Relaxed crystal structures

LaScSi2O4N2 (C2/c), relaxed in HSE06:
{"group": "C2/c", "cell": {"a": 9.774, "b": 9.199, "c": 5.556, "beta": 105.73}, "sites": [["La", "4e", 0, 0.3313, 0.25], ["Sc", "4e", 0, 0.9002, 0.25], ["Si", "8f", 0.288, 0.086, 0.2185], ["O", "8f", 0.11, 0.0908, 0.1341], ["O", "8f", 0.3612, 0.246, 0.3092], ["N", "8f", 0.3447, 0.0213, 0.9772]]}

LaScP2O2N4 (C2/c), relaxed in HSE06:
{"group": "C2/c", "cell": {"a": 9.989, "b": 9.191, "c": 5.34, "beta": 104.59}, "sites": [["La", "4e", 0, 0.3209, 0.25], ["Sc", "4e", 0, 0.9132, 0.25], ["P", "8f", 0.2811, 0.0823, 0.2203], ["N", "8f", 0.1173, 0.0893, 0.1464], ["O", "8f", 0.3578, 0.2303, 0.3001], ["N", "8f", 0.3451, 0.0189, 0.9845]]}

LaScP2O2N4 (C2/c), relaxed in HSE06:
{"group": "C2/c", "cell": {"a": 9.562, "b": 9.551, "c": 5.288, "beta": 104.05}, "sites": [["La", "4e", 0, 0.3267, 0.25], ["Sc", "4e", 0, 0.8855, 0.25], ["P", "8f", 0.2869, 0.088, 0.2225], ["O", "8f", 0.1154, 0.0811, 0.1458], ["N", "8f", 0.3537, 0.2373, 0.2962], ["N", "8f", 0.3412, 0.0165, 0.9795]]}
